Relaxed crystal structures

Mn3Nb6O11 (P-3m1), relaxed in r2SCAN+U:
{"group": "P-3m1", "cell": {"a": 6.086, "c": 7.645}, "sites": [["Nb", "6i", 0.1543, 0.8457, 0.1486], ["Mn", "1b", 0, 0, 0.5], ["Mn", "2d", "1/3", "2/3", 0.5697], ["O", "3e", 0.5, 0, 0], ["O", "6i", 0.8434, 0.1566, 0.3159], ["O", "2d", "1/3", "2/3", 0.3029]]}

Mn3Ta6O11 (P-3m1), relaxed in r2SCAN+U:
{"group": "P-3m1", "cell": {"a": 6.078, "c": 7.655}, "sites": [["Ta", "6i", 0.1531, 0.8469, 0.1475], ["Mn", "1b", 0, 0, 0.5], ["Mn", "2d", "1/3", "2/3", 0.5672], ["O", "3e", 0.5, 0, 0], ["O", "6i", 0.8429, 0.1571, 0.3163], ["O", "2d", "1/3", "2/3", 0.2989]]}

MnTa3O6 (Immm), relaxed in r2SCAN+U:
{"group": "Immm", "cell": {"a": 7.089, "b": 10.117, "c": 6.517}, "sites": [["Ta", "4i", 0, 0, 0.1983], ["Ta", "8n", 0.223, 0.2198, 0], ["Mn", "4j", 0.5, 0, 0.255], ["O", "16o", 0.1939, 0.1367, 0.2815], ["O", "4g", 0, 0.3461, 0], ["O", "4h", 0, 0.3534, 0.5]]}

Mn3Ta6O11 (P-3m1), relaxed in r2SCAN+U:
{"group": "P-3m1", "cell": {"a": 6.046, "c": 7.44}, "sites": [["Ta", "6i", 0.1507, 0.8493, 0.1533], ["Mn", "3f", 0.5, 0, 0.5], ["O", "3e", 0.5, 0, 0], ["O", "6i", 0.8373, 0.1627, 0.3212], ["O", "2d", "1/3", "2/3", 0.3231]]}

MnHfTa2O6 (Imm2), relaxed in r2SCAN+U:
{"group": "Imm2", "cell": {"a": 10.083, "b": 6.6, "c": 7.198}, "sites": [["Ta", "4d", 0, 0.1973, 0], ["Ta", "4c", 0.2232, 0, 0.2243], ["Hf", "4c", 0.2261, 0, 0.7715], ["Mn", "4d", 0, 0.2569, 0.5116], ["O", "8e", 0.1328, 0.2713, 0.1961], ["O", "8e", 0.1338, 0.2825, 0.8063], ["O", "4c", 0.3495, 0, 0.0055], ["O", "4c", 0.1451, 0, 0.4926]]}

MnTa3O5 (P-1), relaxed in r2SCAN+U:
{"group": "P-1", "cell": {"a": 5.301, "b": 6.825, "c": 6.784, "alpha": 105.94, "beta": 81.28, "gamma": 76.03}, "sites": [["Ta", "2i", 0.0444, 0.2899, 0.0732], ["Ta", "2i", 0.6439, 0.1188, 0.1783], ["Ta", "2i", 0.1345, 0.9479, 0.2451], ["Mn", "2i", 0.2548, 0.5732, 0.4199], ["O", "2i", 0.6693, 0.4239, 0.2776], ["O", "2i", 0.5388, 0.8297, 0.0789], ["O", "2i", 0.2019, 0.2539, 0.3351], ["O", "2i", 0.0918, 0.6335, 0.172], ["O", "2i", 0.7654, 0.0919, 0.4523]]}

Mn3Ta6O11 (P-3m1), relaxed in r2SCAN:
{"group": "P-3m1", "cell": {"a": 6.072, "c": 7.619}, "sites": [["Ta", "6i", 0.1532, 0.8468, 0.1484], ["Mn", "1b", 0, 0, 0.5], ["Mn", "2d", "1/3", "2/3", 0.5673], ["O", "3e", 0.5, 0, 0], ["O", "6i", 0.8423, 0.1577, 0.3178], ["O", "2d", "1/3", "2/3", 0.3003]]}

MnThTa2O6 (Imm2), relaxed in r2SCAN+U:
{"group": "Imm2", "cell": {"a": 10.127, "b": 7.233, "c": 7.037}, "sites": [["Ta", "4d", 0, 0.1852, 0], ["Ta", "4c", 0.225, 0, 0.226], ["Mn", "4c", 0.2303, 0, 0.7736], ["Th", "4d", 0, 0.2471, 0.5108], ["O", "8e", 0.1317, 0.2508, 0.2052], ["O", "8e", 0.1292, 0.2867, 0.803], ["O", "4c", 0.3563, 0, 0.0055], ["O", "4c", 0.1563, 0, 0.4963]]}
